Relaxed point defects in MgGeN2 (Pna21)

Each is one defect in a periodic cell, named by the atoms that it adds and removes. Nearby atoms may have rearranged, and its site needn't be the most stable one. Unless it was free, the lattice is the bulk crystal's, which may come from another functional.

One interstitial F atom (FGe16Mg16N32, atomic moments summing to 0.8 μB), relaxed in r2SCAN:
65
Lattice="-5.4974 -6.6065 5.1707 5.4974 -6.6065 5.1707 -5.4974 6.6065 5.1707" pbc="T T T"
N -2.198 2.392 2.085
Mg -0.398 -0.796 2.613
N -0.321 -4.03 4.475
N -3.058 0.714 4.464
N -3.269 -2.381 4.651
N -0.523 -0.959 4.741
Mg 0.481 -5.783 5.166
Mg -2.263 -4.118 5.173
Mg 3.232 -4.115 5.162
Ge -5.056 -2.498 5.2
Ge 0.449 -2.503 5.185
Ge -2.343 -0.841 5.184
Mg -5.006 0.793 5.171
Mg -2.346 2.504 5.197
Ge -5.112 4.168 5.189
F -4.866 -6.766 6.252
N 3.161 -7.305 7.043
N 0.403 -2.632 7.04
N -2.462 -0.71 7.036
N -2.356 -7.276 7.115
N -5.126 -2.57 7.077
N -5.168 4.005 7.066
N 0.581 -5.678 7.245
N -7.676 2.379 7.233
N -2.163 -4.218 7.274
N -4.944 0.935 7.252
N -2.204 2.376 7.263
Mg -0.495 -0.879 7.529
Mg -3.211 -9.064 7.719
Mg 2.334 -9.081 7.734
Mg -0.421 -7.409 7.783
Ge 2.377 -5.778 7.77
Ge -0.351 -4.14 7.799
Mg -3.187 -2.476 7.784
Mg -5.932 -0.802 7.773
Ge -3.154 0.838 7.79
Ge -5.887 2.466 7.779
Ge -3.033 -5.743 7.906
Ge -5.964 -3.993 7.885
N -4.905 -5.515 7.982
N -0.669 -1.109 9.551
N -8.52 0.75 9.605
N -0.329 -10.64 9.658
N -0.267 -4.048 9.659
N -3.075 0.723 9.656
N -3.26 -8.961 9.809
N -2.963 -5.872 9.765
N -5.907 -3.938 9.756
N -0.498 -7.572 9.855
N -3.321 -2.368 9.863
N -8.793 -2.316 9.879
N -6.041 -0.91 9.861
Mg -5.003 -5.766 10.282
Mg -2.212 -4.072 10.345
Ge -2.325 -0.842 10.331
Ge -2.284 -7.466 10.401
Ge -5.095 -2.419 10.425
Ge -7.841 -0.78 10.403
N -2.376 -7.347 12.26
N -5.127 -2.561 12.284
N -4.945 -5.673 12.479
Ge -3.094 -5.765 12.915
Ge -5.906 -4.101 12.946
Mg -3.211 -9.073 12.967
Mg -5.066 -5.924 14.957

One interstitial F atom (FGe40Mg40N80, charge -1), relaxed in r2SCAN:
161
Lattice="0 13.213 0 5.4974 6.6065 -10.3414 -10.9948 6.6065 -5.1707" pbc="T T T"
N -2.523 12.434 -13.565
N -5.18 17.235 -13.599
N -2.42 19.105 -13.598
N -5.187 23.828 -13.602
N -4.977 14.163 -13.414
N -4.963 20.751 -13.421
N -2.213 22.175 -13.423
N -2.272 15.653 -13.234
Mg -0.51 12.441 -12.978
Mg -3.248 10.688 -12.912
Mg -5.959 12.399 -12.935
Ge -3.175 14.04 -12.864
Ge -5.919 15.688 -12.882
Ge -0.418 15.68 -12.867
Mg -3.249 17.369 -12.883
Mg -5.972 19.002 -12.923
Mg -0.473 18.995 -12.922
Ge -3.162 20.65 -12.885
Ge -5.92 22.283 -12.892
Ge -0.416 22.298 -12.89
N -0.341 9.197 -11.018
N -3.113 13.906 -10.991
N 2.463 13.932 -10.976
N -5.845 15.805 -11.013
N -0.322 15.808 -10.991
N -3.091 20.542 -11.015
N 2.407 20.538 -11.014
N -5.844 22.406 -11.026
N -6.049 12.276 -10.852
N -0.549 12.276 -10.854
N -3.295 10.832 -10.831
N 2.204 10.854 -10.835
N -3.309 17.481 -10.805
N 2.201 17.46 -10.836
N -6.045 18.881 -10.839
N -0.551 18.886 -10.829
Mg 0.482 14.026 -10.37
Mg -2.295 15.703 -10.39
Mg -7.791 22.303 -10.353
Mg -2.286 9.094 -10.331
Mg 3.204 9.099 -10.341
Ge -5.094 10.745 -10.319
Ge 0.4 10.751 -10.311
Ge -7.841 12.377 -10.303
Ge -2.346 12.369 -10.305
Ge 3.177 12.372 -10.291
Mg -5.048 14.027 -10.338
Mg -7.788 15.699 -10.334
Mg 3.227 15.718 -10.333
Ge -5.101 17.35 -10.289
Ge 0.405 17.354 -10.293
Ge -7.846 18.986 -10.317
Ge -2.348 19 -10.286
Ge 3.152 18.987 -10.302
Mg -5.039 20.637 -10.344
Mg 0.46 20.638 -10.341
N -5.163 10.642 -8.463
N -7.919 19.102 -8.46
N 3.08 5.894 -8.432
N 0.331 10.625 -8.438
N -7.913 12.487 -8.431
N -2.411 12.489 -8.432
N 3.084 12.488 -8.424
N -5.168 17.219 -8.426
N 0.336 17.241 -8.424
N -2.41 19.111 -8.418
N -4.956 7.547 -8.264
N 0.535 7.548 -8.25
N -7.71 8.958 -8.28
N 3.277 8.971 -8.253
N -4.957 14.142 -8.256
N 0.534 14.151 -8.267
N -2.213 15.577 -8.276
N 3.278 15.575 -8.251
N -2.213 8.971 -8.245
N -7.707 15.571 -8.247
Mg -3.226 10.725 -7.753
Mg 2.276 10.721 -7.76
Mg -0.469 12.397 -7.763
Mg -3.217 17.331 -7.758
Mg 2.282 17.335 -7.756
Mg -5.973 19 -7.772
Ge -3.168 7.44 -7.705
Ge 2.333 7.439 -7.714
Ge -5.908 9.094 -7.748
Ge -0.416 9.081 -7.713
Mg -8.7 10.702 -7.741
Mg -5.965 12.395 -7.749
Ge -8.653 14.037 -7.71
Ge -3.157 14.042 -7.73
Ge 2.329 14.041 -7.731
Ge -5.908 15.67 -7.709
Ge -0.417 15.688 -7.734
Mg -8.697 17.342 -7.733
Mg -0.468 19.008 -7.744
Ge -8.686 20.643 -7.744
N -8.701 7.275 -5.913
N -5.783 9.265 -5.92
N -3.076 13.933 -5.854
N 2.403 13.926 -5.865
N -0.342 15.806 -5.862
N -3.092 7.324 -5.836
N 2.404 7.321 -5.843
N -0.341 9.198 -5.842
N -8.587 13.915 -5.842
N -5.826 15.754 -5.844
N 2.203 4.244 -5.674
N -0.545 5.67 -5.66
N 2.206 10.842 -5.68
N -3.271 10.866 -5.662
N -6.04 12.295 -5.661
N -0.531 12.274 -5.675
N -3.283 17.448 -5.664
N -8.784 17.453 -5.655
N -6.04 18.785 -5.736
N -8.763 10.81 -5.649
Mg -10.562 7.419 -5.161
Mg -5.05 7.426 -5.16
Mg 0.458 7.424 -5.163
Mg -2.292 9.097 -5.158
Mg -10.53 14.025 -5.168
Mg -5.02 14.016 -5.161
Mg 0.458 14.034 -5.195
Mg -7.779 15.7 -5.171
Mg -2.282 15.703 -5.171
Ge 0.407 4.135 -5.135
Ge -7.825 5.812 -5.118
Ge -2.347 5.776 -5.12
Mg -7.736 9.01 -5.116
Ge -10.567 10.725 -5.127
Ge 0.414 10.744 -5.13
Ge -5.078 10.762 -5.144
Ge -7.837 12.366 -5.127
Ge -2.326 12.39 -5.134
Ge -5.093 17.319 -5.149
Ge -10.571 17.351 -5.129
F -6.761 7.515 -4.439
N -5.174 4.026 -3.269
N 0.345 4.016 -3.264
N -5.166 10.622 -3.27
N 0.354 10.634 -3.26
N -2.408 12.506 -3.261
N -2.391 5.896 -3.248
N 0.548 7.548 -3.077
N -2.18 8.986 -3.069
N -4.961 14.151 -3.074
N 0.513 14.164 -3.13
N -2.221 15.587 -3.08
N -4.872 7.564 -2.986
Ge -0.418 2.473 -2.553
Mg -3.229 4.136 -2.587
Mg -0.449 5.786 -2.579
Mg -3.22 10.726 -2.587
Mg -0.456 12.405 -2.581
Ge -3.108 7.451 -2.502
Ge -0.391 9.088 -2.539
Ge -3.163 14.05 -2.543
N -0.353 2.591 -0.681
N -0.326 9.195 -0.672
N -0.524 5.654 -0.49
N -0.555 12.265 -0.495

One interstitial F atom (FGe40Mg40N80, charge +1), loosely relaxed in r2SCAN:
161
Lattice="0 13.213 0 5.4974 6.6065 -10.3414 -10.9948 6.6065 -5.1707" pbc="T T T"
F -5.272 13.491 -14.312
N -2.425 12.516 -13.586
N -5.148 17.25 -13.609
N -2.409 19.107 -13.599
N -5.177 23.842 -13.617
N -2.193 15.597 -13.414
N -4.951 20.765 -13.422
N -2.213 22.191 -13.416
Mg -3.228 10.726 -12.926
Mg -0.45 12.39 -12.919
N -4.931 14.225 -12.904
Ge -0.382 15.699 -12.877
Mg -3.204 17.349 -12.907
Mg -5.96 19.032 -12.93
Mg -0.461 19.006 -12.922
Ge -3.156 20.655 -12.885
Ge -5.907 22.289 -12.892
Ge -0.415 22.295 -12.882
Mg -6.013 12.318 -12.832
Ge -3.002 14.062 -12.786
Ge -5.993 15.834 -12.819
N -0.338 9.194 -11.013
N 2.405 13.925 -11.012
N -5.841 15.825 -10.973
N -0.34 15.802 -11.01
N -3.089 20.534 -11.017
N 2.42 20.534 -11.028
N -5.826 22.407 -11.022
N -3.041 13.947 -10.942
N 2.206 10.846 -10.832
N -3.289 10.859 -10.832
N -6.047 12.252 -10.782
N -0.54 12.273 -10.833
N 2.192 17.443 -10.83
N -3.288 17.458 -10.824
N -6.034 18.879 -10.844
N -0.54 18.879 -10.833
Mg -7.774 22.316 -10.366
Mg -2.285 9.092 -10.343
Mg 3.211 9.09 -10.348
Ge -5.08 10.725 -10.279
Ge 0.408 10.739 -10.299
Ge -7.848 12.376 -10.282
Ge -2.32 12.362 -10.261
Ge 3.154 12.381 -10.3
Mg -5.036 14.013 -10.323
Mg 0.462 14.029 -10.33
Mg -7.803 15.696 -10.306
Mg -2.263 15.732 -10.286
Mg 3.215 15.693 -10.339
Ge 0.404 17.347 -10.29
Ge -5.073 17.376 -10.267
Ge -7.833 18.977 -10.318
Ge -2.334 18.997 -10.296
Ge 3.153 18.973 -10.329
Mg -5.031 20.637 -10.335
Mg 0.469 20.634 -10.348
N 3.096 5.885 -8.448
N -5.146 10.617 -8.416
N 0.322 10.626 -8.429
N -7.911 12.496 -8.419
N -2.406 12.49 -8.401
N 3.086 12.498 -8.427
N -5.156 17.238 -8.409
N 0.325 17.227 -8.42
N -7.899 19.092 -8.448
N -2.414 19.105 -8.43
N 0.553 7.542 -8.26
N -7.691 8.989 -8.281
N -2.207 8.962 -8.257
N 3.28 8.974 -8.258
N -4.96 7.542 -8.247
N 0.536 14.149 -8.242
N -4.957 14.156 -8.249
N -7.705 15.577 -8.234
N -2.21 15.581 -8.218
N 3.288 15.572 -8.245
Mg 2.257 10.736 -7.767
Mg -5.958 12.394 -7.756
Mg 2.273 17.327 -7.768
Mg -0.469 19.007 -7.759
Ge -8.592 20.66 -7.76
Ge -3.16 7.436 -7.712
Ge 2.34 7.42 -7.717
Ge -5.897 9.078 -7.709
Ge -0.412 9.069 -7.725
Mg -8.707 10.729 -7.75
Mg -3.205 10.712 -7.744
Mg -0.461 12.399 -7.722
Ge -8.656 14.041 -7.703
Ge -3.163 14.044 -7.709
Ge 2.332 14.044 -7.71
Ge -5.907 15.685 -7.704
Ge -0.41 15.679 -7.697
Mg -8.707 17.33 -7.743
Mg -3.209 17.34 -7.736
Mg -5.957 19.004 -7.733
N -8.544 7.334 -5.885
N -0.338 9.182 -5.858
N -3.092 7.324 -5.843
N 2.421 7.32 -5.849
Mg -10.569 7.363 -5.814
N -5.845 9.191 -5.841
N -8.58 13.928 -5.837
N -3.095 13.925 -5.846
N 2.406 13.925 -5.835
N -5.839 15.804 -5.838
N -0.333 15.796 -5.825
N 2.205 4.247 -5.678
N -0.549 5.671 -5.675
N -8.79 10.848 -5.66
N -3.295 10.836 -5.67
N 2.213 10.841 -5.685
N -6.04 12.27 -5.666
N -8.794 17.47 -5.651
N -3.297 17.461 -5.659
N -0.536 12.276 -5.62
N -6.049 18.883 -5.646
Mg -5.035 7.424 -5.161
Mg 0.465 7.416 -5.171
Mg -7.786 9.097 -5.166
Mg -2.283 9.09 -5.165
Mg -10.523 14.021 -5.163
Mg -5.041 14.029 -5.165
Mg -7.786 15.705 -5.161
Mg -2.298 15.702 -5.188
Ge -10.603 17.338 -5.152
Ge 0.409 4.148 -5.149
Ge -2.345 5.778 -5.129
Ge -5.091 10.738 -5.134
Ge 0.417 10.717 -5.145
Ge -10.589 10.751 -5.148
Ge -7.834 12.383 -5.126
Ge -2.362 12.373 -5.145
Mg 0.469 14.035 -5.128
Ge -5.093 17.349 -5.123
Ge -7.845 19.002 -5.128
N -5.167 4.02 -3.256
N 0.348 4.039 -3.279
N -2.413 5.892 -3.259
N -5.157 10.632 -3.262
N 0.363 10.577 -3.283
N -2.455 12.495 -3.284
N -4.958 7.548 -3.073
N 0.549 7.533 -3.085
N -2.206 8.969 -3.078
N -4.965 14.158 -3.077
N -2.226 15.583 -3.105
N 0.53 14.139 -2.973
Mg -0.512 12.314 -2.73
Ge -0.443 2.53 -2.586
Mg -3.225 4.126 -2.583
Mg -0.468 5.8 -2.583
Mg -3.217 10.721 -2.576
Ge -3.168 14.045 -2.556
Ge -3.157 7.438 -2.539
Ge -0.407 9.055 -2.543
N -0.359 2.622 -0.708
N -0.33 9.168 -0.675
N -0.607 12.167 -0.664
N -0.544 5.673 -0.493
